Relaxed structures: Pnma Ni2Si(100) on P61 In2Se3(10-10)

5 cells of Ni2Si(100) on 1 of In2Se3(10-10), with [001] along [1-210]; the film is strained by +4.5% and +3.0% in the plane and −3.2% along its normal. The learned potential PET-MAD placed the film on the substrate, for up to three pairs of terminations. DFT then relaxed up to 6 Å on each side of the interface, with the rest of the substrate held and the rest of the film rigid, and the same atoms of each slab alone.

The interface (48 In, 100 Ni, 72 Se and 50 Si atoms), relaxed in r2SCAN+rVV10:
270
Lattice="7.2031 0 0 0 19.3163 0 0 0 50.4" pbc="T T F"
Se 5.067 2.857 7.209
Se 2.423 6.289 7.485
Se 4.628 10.372 7.471
Se 2.018 13.69 7.611
Se 2.478 18.684 7.617
Se 5.296 15.627 7.769
In 2.98 3.968 8.138
In 4.662 0.604 8.211
In 4.364 12.811 8.19
In 2.749 16.016 8.306
Se 5.8 6.843 9.384
Se 1.254 2.766 9.621
In 1.194 6.951 9.646
Se 1.232 9.594 9.568
In 5.759 9.678 9.648
In 6.253 16.294 10.025
In 1.425 19.25 10.019
Se 6.122 12.696 10.142
Se 5.993 19.046 10.176
Se 1.54 16.506 10.589
Se 5.126 3.634 11.579
In 4.76 6.54 11.752
Se 2.163 12.815 11.756
In 2.555 3.28 11.864
Se 2.17 6.09 11.908
In 2.267 10.158 11.87
Se 4.597 16.055 12.018
Se 2.922 0.422 12.094
Se 4.711 9.368 12.072
In 4.662 13.394 12.075
Se 6.079 18.993 13.844
In 6.081 3.753 13.988
Se 6.271 6.388 13.966
Se 0.728 10.049 13.954
Se 1.41 15.774 14.009
In 1.287 0.534 14.083
Se 1.401 3.168 14.237
In 1.052 12.889 14.159
In 6.03 16.108 14.229
Se 5.689 13.268 14.407
Se 2.241 6.829 15.668
Se 4.87 9.607 15.851
Se 4.669 2.896 15.956
In 4.794 6.973 16.026
In 2.225 9.669 16.052
In 4.978 0.011 16.191
In 2.409 16.631 16.217
Se 2.534 12.555 16.287
Se 2.333 19.265 16.392
Se 4.962 16.488 16.575
Se 1.514 3.61 17.835
In 1.173 6.45 18.013
Se 5.802 12.826 18.006
In 6.151 3.23 18.083
Se 5.793 6.116 18.234
In 5.916 10.192 18.16
Se 6.476 0.391 18.289
In 1.122 13.412 18.255
Se 0.932 16.046 18.277
Se 1.124 9.335 18.399
Se 2.478 18.993 20.082
In 2.48 3.753 20.226
Se 2.67 6.388 20.204
Se 4.329 10.049 20.192
Se 5.012 15.774 20.247
In 4.889 0.534 20.321
In 4.654 12.889 20.398
Se 5.002 3.168 20.475
In 2.428 16.108 20.468
Se 2.088 13.268 20.645
Se 5.843 6.829 21.906
Se 1.269 9.607 22.089
Se 1.067 2.896 22.194
In 1.193 6.973 22.264
In 5.827 9.669 22.29
In 1.377 0.011 22.429
Se 6.136 12.555 22.525
In 6.01 16.631 22.455
Se 5.934 19.265 22.63
Se 1.36 16.488 22.813
Se 5.115 3.61 24.073
Se 2.201 12.826 24.244
In 2.55 3.23 24.321
In 4.775 6.45 24.252
In 2.314 10.192 24.398
Se 2.874 0.391 24.527
Se 2.191 6.116 24.472
In 4.723 13.412 24.493
Se 4.534 16.046 24.515
Se 4.726 9.335 24.637
Se 6.089 18.939 26.228
Se 1.372 15.817 26.292
In 6.117 3.775 26.437
Se 6.338 6.42 26.367
Se 0.7 10.064 26.399
In 1.265 0.539 26.552
In 1.102 12.989 26.636
Se 1.418 3.173 26.729
In 6.014 16.032 26.7
Se 5.729 13.234 26.887
Se 2.21 6.865 28.143
Se 4.682 2.849 28.328
In 4.769 7.103 28.283
In 2.234 9.69 28.436
Se 4.876 9.727 28.416
In 4.914 19.18 28.529
Se 2.715 12.54 28.634
In 2.281 16.63 28.566
Se 2.292 19.263 28.872
Se 4.797 16.413 28.991
Se 0.476 15.666 30.09
Se 2.03 3.47 30.526
Se 5.858 6.257 30.455
In 5.938 3.11 30.59
In 1.504 6.056 30.558
Se 6.359 0.354 30.653
Se 0.91 9.5 30.727
In 1.536 13.332 30.773
Se 6.014 12.523 30.858
In 5.22 9.506 30.993
Ni 0.796 11.319 32.202
Ni 0.941 7.757 32.296
Ni 0.7 19.087 32.343
Ni 0.539 3.614 32.353
Ni 0.782 15.404 32.352
Ni 5.388 7.438 32.552
Si 2.942 3.634 32.798
Ni 5.304 11.344 32.781
Ni 5.339 19.151 32.764
Si 3.091 7.495 32.94
Ni 5.338 15.311 32.92
Si 2.962 19.161 32.918
Ni 5.252 3.632 32.984
Si 3.006 11.453 32.991
Si 3.023 15.314 32.974
Si 6.552 13.381 33.102
Si 6.639 17.224 33.211
Si 6.529 5.513 33.322
Si 6.545 1.739 33.354
Ni 1.667 5.637 33.454
Si 6.687 9.457 33.47
Ni 1.69 13.343 33.511
Ni 1.671 1.739 33.583
Ni 1.77 17.256 33.637
Ni 1.819 9.573 33.665
Ni 4.315 9.353 33.883
Ni 4.213 17.25 33.918
Ni 4.109 1.705 33.986
Ni 4.14 5.61 33.977
Ni 4.205 13.326 33.983
Ni 7.06 7.428 34.503
Ni 7.106 11.533 34.523
Ni 7.108 3.651 34.65
Ni 7.143 15.238 34.574
Ni 7.105 19.125 34.604
Ni 2.415 3.721 35.077
Ni 2.42 7.552 35.126
Si 4.779 7.513 35.221
Si 4.791 11.378 35.176
Ni 2.422 11.484 35.2
Ni 2.414 15.269 35.154
Si 4.782 15.282 35.205
Si 4.786 19.127 35.186
Ni 2.44 19.174 35.194
Si 4.736 3.659 35.261
Si 1.151 5.619 35.682
Si 1.134 13.367 35.74
Si 1.152 1.77 35.756
Si 1.187 9.495 35.786
Ni 6.051 9.464 35.811
Si 1.157 17.223 35.769
Ni 6.029 17.182 35.831
Ni 5.986 1.731 35.854
Ni 5.988 5.588 35.857
Ni 6.001 13.342 35.863
Ni 3.538 9.512 36.334
Ni 3.481 1.808 36.384
Ni 3.473 5.624 36.38
Ni 3.504 13.378 36.389
Ni 3.512 17.202 36.351
Ni 0.59 3.708 36.936
Ni 0.566 7.546 36.876
Ni 0.546 11.416 36.901
Ni 0.564 15.289 36.925
Ni 0.563 19.15 36.928
Ni 5.253 3.684 37.49
Ni 5.253 7.547 37.49
Ni 5.253 11.411 37.49
Ni 5.253 15.274 37.49
Ni 5.253 19.137 37.49
Si 2.899 3.698 37.607
Si 2.899 7.561 37.607
Si 2.899 11.424 37.607
Si 2.899 15.287 37.607
Si 2.899 19.151 37.607
Si 6.501 1.765 38.077
Si 6.501 5.629 38.077
Si 6.501 9.492 38.077
Si 6.501 13.355 38.077
Si 6.501 17.218 38.077
Ni 1.654 1.754 38.193
Ni 1.654 5.618 38.193
Ni 1.654 9.481 38.193
Ni 1.654 13.344 38.193
Ni 1.654 17.207 38.193
Ni 4.157 1.752 38.736
Ni 4.157 5.615 38.736
Ni 4.157 9.479 38.736
Ni 4.157 13.342 38.736
Ni 4.157 17.205 38.736
Ni 7.145 3.696 39.269
Ni 7.145 7.559 39.269
Ni 7.145 11.422 39.269
Ni 7.145 15.286 39.269
Ni 7.145 19.149 39.269
Ni 2.409 3.702 39.863
Si 4.752 3.691 39.907
Ni 2.409 7.565 39.863
Si 4.752 7.554 39.907
Ni 2.409 11.429 39.863
Si 4.752 11.417 39.907
Ni 2.409 15.292 39.863
Si 4.752 15.281 39.907
Si 4.752 19.144 39.907
Ni 2.409 19.155 39.863
Si 1.162 1.768 40.461
Ni 6.025 1.76 40.478
Si 1.162 5.632 40.461
Ni 6.025 5.623 40.478
Si 1.162 9.495 40.461
Ni 6.025 9.486 40.478
Ni 6.025 13.349 40.478
Si 1.162 13.358 40.461
Si 1.162 17.221 40.461
Ni 6.025 17.213 40.478
Ni 3.525 1.778 41.046
Ni 3.525 5.641 41.046
Ni 3.525 9.505 41.046
Ni 3.525 13.368 41.046
Ni 3.525 17.231 41.046
Ni 0.542 3.697 41.718
Ni 0.542 7.56 41.718
Ni 0.542 11.424 41.718
Ni 0.542 15.287 41.718
Ni 0.542 19.15 41.718
Ni 5.315 3.692 42.1
Ni 5.315 7.555 42.1
Ni 5.315 11.419 42.1
Ni 5.315 15.282 42.1
Ni 5.315 19.145 42.1
Si 3.003 3.696 42.514
Si 3.003 7.559 42.514
Si 3.003 11.422 42.514
Si 3.003 15.286 42.514
Si 3.003 19.149 42.514
Ni 1.73 1.763 42.726
Si 6.591 1.763 42.702
Ni 1.73 5.626 42.726
Si 6.591 5.627 42.702
Ni 1.73 9.489 42.726
Si 6.591 9.49 42.702
Ni 1.73 13.352 42.726
Si 6.591 13.353 42.702
Ni 1.73 17.216 42.726
Si 6.591 17.216 42.702
Ni 4.308 1.759 43.245
Ni 4.308 5.622 43.245
Ni 4.308 9.486 43.245
Ni 4.308 13.349 43.245
Ni 4.308 17.212 43.245

The strained slab of Pnma Ni2Si(100) alone (100 Ni and 50 Si atoms), relaxed in r2SCAN+rVV10:
150
Lattice="7.2031 0 0 0 19.3163 0 0 0 24" pbc="T T F"
Ni 0.713 3.685 6.557
Ni 0.712 7.551 6.556
Ni 0.713 11.414 6.556
Ni 0.714 15.276 6.556
Ni 0.714 19.139 6.557
Si 2.966 3.687 7.084
Ni 5.336 3.686 7.088
Ni 5.335 7.549 7.088
Si 2.966 7.55 7.083
Si 2.967 11.414 7.083
Ni 5.336 11.413 7.088
Si 2.967 15.276 7.083
Ni 5.336 15.276 7.088
Si 2.967 19.139 7.083
Ni 5.336 19.139 7.088
Si 6.631 1.754 7.214
Si 6.631 5.618 7.211
Si 6.63 9.481 7.213
Si 6.631 13.344 7.213
Si 6.631 17.207 7.214
Ni 1.735 1.755 7.724
Ni 1.733 5.619 7.724
Ni 1.734 9.483 7.724
Ni 1.734 13.345 7.724
Ni 1.735 17.208 7.724
Ni 4.18 1.754 8.09
Ni 4.178 5.617 8.09
Ni 4.179 9.481 8.09
Ni 4.18 13.344 8.091
Ni 4.18 17.207 8.091
Ni 7.126 3.691 8.761
Ni 7.126 7.546 8.761
Ni 7.127 11.41 8.761
Ni 7.128 15.276 8.761
Ni 7.127 19.142 8.761
Ni 2.454 3.688 9.319
Ni 2.453 7.552 9.319
Ni 2.455 11.415 9.319
Ni 2.455 15.278 9.319
Ni 2.455 19.141 9.319
Si 4.809 3.686 9.361
Si 4.809 7.549 9.361
Si 4.81 11.411 9.361
Si 4.811 15.275 9.361
Si 4.81 19.139 9.361
Si 1.155 1.754 9.885
Si 1.154 5.617 9.886
Si 1.155 9.481 9.885
Si 1.156 13.344 9.886
Si 1.156 17.207 9.885
Ni 6.03 1.754 10
Ni 6.028 5.616 10.002
Ni 6.03 9.478 10
Ni 6.031 13.342 10
Ni 6.031 17.206 9.999
Ni 3.525 1.76 10.516
Ni 3.523 5.623 10.516
Ni 3.525 9.486 10.516
Ni 3.526 13.35 10.517
Ni 3.526 17.213 10.516
Ni 0.608 3.682 11.089
Ni 0.608 7.547 11.089
Ni 0.608 11.41 11.089
Ni 0.608 15.273 11.089
Ni 0.608 19.135 11.089
Ni 5.277 3.678 11.644
Ni 5.277 7.541 11.644
Ni 5.277 11.405 11.644
Ni 5.277 15.268 11.644
Ni 5.277 19.131 11.644
Si 2.923 3.691 11.761
Si 2.923 7.555 11.761
Si 2.923 11.418 11.761
Si 2.923 15.281 11.761
Si 2.923 19.145 11.761
Si 6.525 1.759 12.231
Si 6.525 5.622 12.231
Si 6.525 9.486 12.231
Si 6.525 13.349 12.231
Si 6.525 17.212 12.231
Ni 1.677 1.748 12.347
Ni 1.677 5.612 12.347
Ni 1.677 9.475 12.347
Ni 1.677 13.338 12.347
Ni 1.677 17.201 12.347
Ni 4.181 1.746 12.89
Ni 4.181 5.609 12.89
Ni 4.181 9.472 12.89
Ni 4.181 13.336 12.89
Ni 4.181 17.199 12.89
Ni 7.169 3.69 13.423
Ni 7.169 7.553 13.423
Ni 7.169 11.416 13.423
Ni 7.169 15.28 13.423
Ni 7.169 19.143 13.423
Ni 2.433 3.696 14.017
Ni 2.433 7.559 14.017
Ni 2.433 11.422 14.017
Ni 2.433 15.286 14.017
Ni 2.433 19.149 14.017
Si 4.776 3.685 14.061
Si 4.776 7.548 14.061
Si 4.776 11.411 14.061
Si 4.776 15.274 14.061
Si 4.776 19.138 14.061
Si 1.186 1.762 14.615
Ni 6.049 1.753 14.632
Si 1.186 5.625 14.615
Ni 6.049 5.617 14.632
Si 1.186 9.489 14.615
Ni 6.049 9.48 14.632
Ni 6.049 13.343 14.632
Si 1.186 13.352 14.615
Si 1.186 17.215 14.615
Ni 6.049 17.206 14.632
Ni 3.549 1.772 15.2
Ni 3.549 5.635 15.2
Ni 3.549 9.498 15.2
Ni 3.549 13.362 15.2
Ni 3.549 17.225 15.2
Ni 0.566 3.691 15.873
Ni 0.566 7.554 15.873
Ni 0.566 11.417 15.873
Ni 0.566 15.281 15.873
Ni 0.566 19.144 15.873
Ni 5.338 3.686 16.254
Ni 5.338 7.549 16.254
Ni 5.338 11.412 16.254
Ni 5.338 15.276 16.254
Ni 5.338 19.139 16.254
Si 3.027 3.69 16.668
Si 3.027 7.553 16.668
Si 3.027 11.416 16.668
Si 3.027 15.28 16.668
Si 3.027 19.143 16.668
Ni 1.754 1.756 16.88
Si 6.614 1.757 16.856
Ni 1.754 5.62 16.88
Si 6.614 5.62 16.856
Ni 1.754 9.483 16.88
Si 6.614 9.484 16.856
Ni 1.754 13.346 16.88
Si 6.614 13.347 16.856
Ni 1.754 17.209 16.88
Si 6.614 17.21 16.856
Ni 4.331 1.753 17.4
Ni 4.331 5.616 17.4
Ni 4.331 9.479 17.4
Ni 4.331 13.343 17.4
Ni 4.331 17.206 17.4
